Relaxed structures: Fm-3m Pt(111) on Fd-3m MgCu2(110)

10 cells of Pt(111) on 2 of MgCu2(110), with [1-21] along [1-10]; the film is strained by +1.8% and −0.2% in the plane and −0.9% along its normal. The learned potential PET-MAD placed the film on the substrate, for up to three pairs of terminations. DFT then relaxed up to 6 Å on each side of the interface, with the rest of the substrate held and the rest of the film rigid, and the same atoms of each slab alone.

The interface (Cu40Mg20Pt60), relaxed in r2SCAN+rVV10:
120
Lattice="4.9071 0 0 0 13.8794 0 0 0 38.4" pbc="T T F"
Mg 2.451 3.375 7.381
Mg 4.904 5.298 7.379
Mg 2.451 10.315 7.381
Mg 4.904 12.238 7.379
Cu 1.228 0.869 7.459
Cu 3.681 0.869 7.46
Cu 1.228 7.808 7.459
Cu 3.681 7.809 7.46
Cu 4.906 2.699 8.386
Cu 2.452 5.976 8.385
Cu 4.906 9.639 8.386
Cu 2.452 12.916 8.385
Cu 1.225 4.339 9.72
Cu 3.679 4.338 9.718
Cu 1.225 11.278 9.72
Cu 3.679 11.277 9.718
Mg 0 0.021 9.773
Mg 2.454 1.711 9.776
Mg 0 6.961 9.773
Mg 2.454 8.651 9.776
Cu 4.906 2.602 10.906
Cu 2.453 6.073 10.906
Cu 4.906 9.542 10.906
Cu 2.453 13.013 10.906
Cu 1.227 0.868 12.136
Cu 3.68 0.868 12.136
Mg 2.454 3.47 12.136
Mg 0 5.205 12.136
Cu 1.227 7.807 12.136
Cu 3.68 7.807 12.136
Mg 2.454 10.41 12.136
Mg 0 12.145 12.136
Cu 4.89 2.612 13.34
Cu 2.436 6.059 13.328
Cu 0.018 9.556 13.338
Cu 2.471 12.997 13.327
Mg 2.443 1.777 14.639
Cu 1.191 4.335 14.613
Cu 3.645 4.346 14.613
Mg 4.894 6.912 14.629
Mg 2.466 8.716 14.642
Cu 1.263 11.287 14.621
Cu 3.716 11.277 14.618
Mg 0.016 13.852 14.638
Cu 4.838 2.55 15.733
Cu 2.384 6.146 15.707
Cu 0.069 9.481 15.725
Cu 2.525 13.1 15.703
Cu 1.216 0.889 16.935
Cu 3.69 7.798 16.927
Cu 3.677 0.849 17.323
Mg 0.173 5.274 17.344
Cu 1.234 7.778 17.317
Mg 2.605 3.353 17.412
Mg 2.289 10.293 17.438
Mg 4.718 12.205 17.376
Cu 0.143 2.719 18.025
Cu 2.656 5.937 17.975
Cu 4.745 9.618 18.008
Cu 2.227 12.905 17.962
Pt 1.177 0.726 19.62
Pt 3.726 7.676 19.609
Pt 3.827 4.768 19.767
Pt 1.121 11.729 19.785
Pt 3.595 2.026 19.859
Pt 1.378 3.571 19.905
Pt 1.184 6.302 19.869
Pt 1.3 8.98 19.859
Pt 3.569 10.488 19.909
Pt 3.707 13.223 19.861
Pt 2.888 6.263 22.049
Pt 2.813 0.707 22.114
Pt 0.419 2.085 22.074
Pt 2.914 3.489 22.147
Pt 0.435 4.88 22.137
Pt 0.38 7.66 22.111
Pt 2.867 9.017 22.117
Pt 0.4 10.425 22.125
Pt 2.828 11.835 22.14
Pt 0.396 13.212 22.088
Pt 4.476 0.718 24.34
Pt 4.479 6.266 24.343
Pt 2.031 7.644 24.341
Pt 2.024 2.104 24.353
Pt 4.504 3.485 24.359
Pt 2.049 4.886 24.354
Pt 4.481 9.04 24.359
Pt 2.029 10.426 24.358
Pt 4.482 11.82 24.355
Pt 2.014 13.21 24.357
Pt 1.21 0.714 26.567
Pt 3.664 2.102 26.567
Pt 1.21 3.49 26.567
Pt 3.664 4.877 26.567
Pt 1.21 6.265 26.567
Pt 3.664 7.653 26.567
Pt 1.21 9.041 26.567
Pt 3.664 10.429 26.567
Pt 1.21 11.817 26.567
Pt 3.664 13.205 26.567
Pt 2.84 0.714 28.793
Pt 0.386 2.102 28.793
Pt 2.84 3.49 28.793
Pt 0.386 4.878 28.793
Pt 2.84 6.266 28.793
Pt 0.386 7.654 28.793
Pt 2.84 9.042 28.793
Pt 0.386 10.43 28.793
Pt 2.84 11.818 28.793
Pt 0.386 13.205 28.793
Pt 4.469 0.717 31.06
Pt 2.015 2.105 31.06
Pt 4.469 3.493 31.06
Pt 2.015 4.881 31.06
Pt 4.469 6.269 31.06
Pt 2.015 7.656 31.06
Pt 4.469 9.044 31.06
Pt 2.015 10.432 31.06
Pt 4.469 11.82 31.06
Pt 2.015 13.208 31.06

The strained slab of Fm-3m Pt(111) alone (Pt60), relaxed in r2SCAN+rVV10:
60
Lattice="4.9071 0 0 0 13.8794 0 0 0 25.6" pbc="T T F"
Pt 1.247 0.724 7.232
Pt 3.7 2.113 7.232
Pt 1.247 3.5 7.232
Pt 3.701 4.888 7.232
Pt 1.246 6.276 7.232
Pt 3.701 7.664 7.232
Pt 1.248 9.052 7.232
Pt 3.7 10.439 7.232
Pt 1.247 11.828 7.232
Pt 3.702 13.216 7.232
Pt 2.866 0.719 9.484
Pt 0.412 2.107 9.484
Pt 2.866 3.495 9.485
Pt 0.412 4.883 9.485
Pt 2.866 6.271 9.484
Pt 0.412 7.659 9.484
Pt 2.866 9.047 9.485
Pt 0.412 10.434 9.484
Pt 2.866 11.822 9.484
Pt 0.412 13.21 9.485
Pt 4.496 0.715 11.701
Pt 2.043 2.103 11.701
Pt 4.497 3.491 11.701
Pt 2.043 4.879 11.701
Pt 4.496 6.267 11.701
Pt 2.043 7.655 11.701
Pt 4.496 9.043 11.701
Pt 2.042 10.431 11.701
Pt 4.496 11.818 11.701
Pt 2.043 13.206 11.701
Pt 1.216 0.713 13.913
Pt 3.669 2.101 13.913
Pt 1.216 3.489 13.913
Pt 3.669 4.877 13.913
Pt 1.216 6.265 13.913
Pt 3.669 7.653 13.913
Pt 1.216 9.041 13.913
Pt 3.669 10.429 13.913
Pt 1.216 11.817 13.913
Pt 3.669 13.205 13.913
Pt 2.845 0.714 16.139
Pt 0.391 2.102 16.139
Pt 2.845 3.489 16.139
Pt 0.391 4.877 16.139
Pt 2.845 6.265 16.139
Pt 0.391 7.653 16.139
Pt 2.845 9.041 16.139
Pt 0.391 10.429 16.139
Pt 2.845 11.817 16.139
Pt 0.391 13.205 16.139
Pt 4.474 0.716 18.406
Pt 2.02 2.104 18.406
Pt 4.474 3.492 18.406
Pt 2.02 4.88 18.406
Pt 4.474 6.268 18.406
Pt 2.02 7.656 18.406
Pt 4.474 9.044 18.406
Pt 2.02 10.432 18.406
Pt 4.474 11.82 18.406
Pt 2.02 13.208 18.406

The interface (Cu40Mg20Pt60), relaxed in r2SCAN+rVV10:
120
Lattice="4.9071 0 0 0 13.8794 0 0 0 38.4" pbc="T T F"
Cu 0.002 2.476 7.149
Cu 2.448 6.202 7.15
Cu 0.002 9.416 7.149
Cu 2.448 13.142 7.15
Mg 2.452 1.786 8.207
Cu 3.678 4.337 8.249
Mg 4.905 6.888 8.205
Mg 2.452 8.726 8.207
Cu 3.678 11.277 8.249
Mg 4.905 13.828 8.205
Cu 1.226 4.339 8.252
Cu 1.226 11.279 8.252
Cu 4.906 2.605 9.475
Cu 2.454 6.072 9.476
Cu 4.906 9.545 9.475
Cu 2.454 13.012 9.476
Cu 1.226 0.868 10.686
Cu 3.68 0.869 10.688
Mg 2.453 3.47 10.696
Mg 4.906 5.202 10.697
Cu 1.226 7.807 10.686
Cu 3.68 7.809 10.688
Mg 2.453 10.41 10.696
Mg 4.906 12.142 10.697
Cu 4.907 2.599 11.902
Cu 2.452 6.076 11.902
Cu 4.907 9.539 11.902
Cu 2.452 13.016 11.902
Mg 0 0 13.112
Mg 2.454 1.735 13.112
Cu 1.227 4.337 13.112
Cu 3.68 4.337 13.112
Mg 0 6.94 13.112
Mg 2.454 8.675 13.112
Cu 1.227 11.277 13.112
Cu 3.68 11.277 13.112
Cu 2.449 6.064 14.346
Cu 4.902 9.551 14.347
Cu 0.001 2.601 14.379
Cu 2.455 13.011 14.383
Mg 2.45 3.516 15.536
Mg 4.901 5.198 15.531
Cu 1.214 7.806 15.52
Cu 3.668 7.808 15.52
Mg 2.447 10.416 15.534
Mg 4.904 12.102 15.547
Cu 1.239 0.871 15.608
Cu 3.69 0.865 15.609
Cu 2.435 6.149 16.829
Cu 4.888 9.465 16.829
Cu 0.01 2.607 16.885
Cu 2.465 13.014 16.899
Mg 2.488 1.897 17.904
Cu 1.202 4.446 17.944
Cu 3.681 4.448 17.934
Mg 4.877 6.933 17.885
Mg 2.423 8.666 17.881
Cu 1.227 11.167 17.935
Cu 3.654 11.168 17.946
Mg 0.039 13.757 17.903
Pt 4.882 2.751 19.574
Pt 2.424 12.803 19.614
Pt 2.432 6.935 19.76
Pt 4.888 8.621 19.79
Pt 4.904 5.538 20.032
Pt 2.453 10.027 20.033
Pt 2.443 4.179 20.11
Pt 4.896 11.373 20.116
Pt 4.845 0.178 20.335
Pt 2.393 1.498 20.326
Pt 4.025 7.1 22.163
Pt 1.574 8.456 22.165
Pt 3.99 4.329 22.337
Pt 1.566 5.729 22.273
Pt 4.017 9.829 22.281
Pt 1.536 11.229 22.343
Pt 1.586 0.077 22.44
Pt 4.036 1.605 22.439
Pt 1.501 2.962 22.371
Pt 3.955 12.595 22.377
Pt 3.143 5.741 24.55
Pt 0.678 7.101 24.508
Pt 3.132 8.455 24.509
Pt 3.183 0.129 24.611
Pt 0.729 1.552 24.609
Pt 3.16 2.958 24.603
Pt 0.694 4.347 24.573
Pt 0.691 9.816 24.553
Pt 3.147 11.211 24.576
Pt 0.707 12.602 24.605
Pt 4.782 0.145 26.792
Pt 2.329 1.533 26.792
Pt 4.782 2.921 26.792
Pt 2.329 4.309 26.792
Pt 4.782 5.697 26.792
Pt 2.329 7.085 26.792
Pt 4.782 8.473 26.792
Pt 2.329 9.861 26.792
Pt 4.782 11.249 26.792
Pt 2.329 12.637 26.792
Pt 1.504 0.145 29.018
Pt 3.958 1.534 29.018
Pt 1.504 2.921 29.018
Pt 3.958 4.309 29.018
Pt 1.504 5.697 29.018
Pt 3.958 7.085 29.018
Pt 1.504 8.473 29.018
Pt 3.958 9.861 29.018
Pt 1.504 11.249 29.018
Pt 3.958 12.637 29.018
Pt 3.134 0.148 31.284
Pt 0.68 1.536 31.284
Pt 3.134 2.924 31.284
Pt 0.68 4.312 31.284
Pt 3.134 5.7 31.284
Pt 0.68 7.088 31.284
Pt 3.134 8.476 31.284
Pt 0.68 9.864 31.284
Pt 3.134 11.252 31.284
Pt 0.68 12.64 31.284

The interface (Cu40Mg20Pt60), relaxed in r2SCAN+rVV10:
120
Lattice="4.9071 0 0 0 13.8794 0 0 0 38.4" pbc="T T F"
Cu 2.452 6.178 6.999
Cu 2.452 13.117 6.999
Mg 2.452 1.793 8.061
Cu 1.229 4.333 8.134
Cu 3.681 4.334 8.134
Mg 4.905 6.864 8.051
Mg 2.452 8.732 8.061
Cu 1.229 11.273 8.134
Cu 3.681 11.274 8.134
Mg 4.905 13.804 8.051
Cu 4.906 2.546 9.168
Cu 4.906 9.486 9.168
Cu 2.453 6.081 9.313
Cu 2.453 13.021 9.313
Cu 1.22 0.878 10.488
Cu 3.684 0.88 10.49
Mg 2.454 3.46 10.505
Mg 0 5.184 10.525
Cu 1.22 7.818 10.488
Cu 3.684 7.82 10.49
Mg 2.454 10.4 10.505
Mg 0 12.124 10.525
Cu 0 2.612 11.679
Cu 2.452 6.087 11.717
Cu 0 9.551 11.679
Cu 2.452 13.027 11.717
Mg 0 0 12.914
Mg 2.454 1.735 12.914
Cu 1.227 4.337 12.914
Cu 3.68 4.337 12.914
Mg 0 6.94 12.914
Mg 2.454 8.675 12.914
Cu 1.227 11.277 12.914
Cu 3.68 11.277 12.914
Cu 0.023 2.526 14.087
Cu 2.462 6.14 14.055
Cu 2.409 13.051 14.108
Cu 0.031 9.552 14.212
Cu 3.617 0.879 15.325
Mg 4.89 5.258 15.319
Mg 2.317 3.385 15.4
Cu 3.695 7.829 15.448
Mg 2.525 10.377 15.363
Cu 1.258 7.809 15.465
Mg 0.098 12.195 15.543
Cu 1.162 0.845 15.702
Cu 2.516 5.814 16.348
Cu 4.653 2.837 16.416
Cu 2.595 12.783 16.441
Cu 0.063 9.605 16.752
Cu 0.898 4.607 17.809
Mg 4.783 7.103 17.846
Mg 2.584 8.904 17.93
Cu 1.498 11.139 17.948
Mg 3.791 0.69 17.987
Cu 3.955 11.568 18.03
Mg 1.42 2.174 18.129
Cu 3.435 4.04 18.082
Cu 1.145 13.459 18.134
Cu 2.296 6.393 18.479
Pt 0.419 9.204 19.58
Pt 2.976 2.226 20.138
Pt 2.873 10.536 20.122
Pt 2.892 13.286 20.105
Pt 0.455 0.849 20.207
Pt 0.456 3.609 20.16
Pt 0.429 11.945 20.169
Pt 0.496 6.363 20.264
Pt 3.021 7.818 20.289
Pt 2.944 4.964 20.373
Pt 2.116 0.797 22.448
Pt 2.042 9.181 22.411
Pt 4.509 10.512 22.377
Pt 2.065 11.911 22.444
Pt 4.553 2.19 22.491
Pt 2.079 3.562 22.503
Pt 4.582 4.987 22.535
Pt 2.135 6.413 22.539
Pt 4.599 7.799 22.469
Pt 4.532 13.279 22.459
Pt 3.714 0.796 24.713
Pt 1.272 2.188 24.72
Pt 3.721 3.583 24.724
Pt 1.276 4.984 24.733
Pt 3.735 6.384 24.743
Pt 1.267 7.782 24.72
Pt 3.7 9.159 24.689
Pt 1.223 10.531 24.688
Pt 3.686 11.909 24.702
Pt 1.248 13.298 24.703
Pt 0.434 0.815 26.931
Pt 2.887 2.203 26.931
Pt 0.434 3.591 26.931
Pt 2.887 4.979 26.931
Pt 0.434 6.367 26.931
Pt 2.887 7.755 26.931
Pt 0.434 9.142 26.931
Pt 2.887 10.53 26.931
Pt 0.434 11.918 26.931
Pt 2.887 13.306 26.931
Pt 2.063 0.815 29.157
Pt 4.516 2.203 29.157
Pt 2.063 3.591 29.157
Pt 4.516 4.979 29.157
Pt 2.063 6.367 29.157
Pt 4.516 7.755 29.157
Pt 2.063 9.143 29.157
Pt 4.516 10.531 29.157
Pt 2.063 11.919 29.157
Pt 4.516 13.307 29.157
Pt 3.692 0.818 31.424
Pt 1.238 2.206 31.424
Pt 3.692 3.594 31.424
Pt 1.238 4.982 31.424
Pt 3.692 6.37 31.424
Pt 1.238 7.758 31.424
Pt 3.692 9.146 31.424
Pt 1.238 10.534 31.424
Pt 3.692 11.921 31.424
Pt 1.238 13.309 31.424
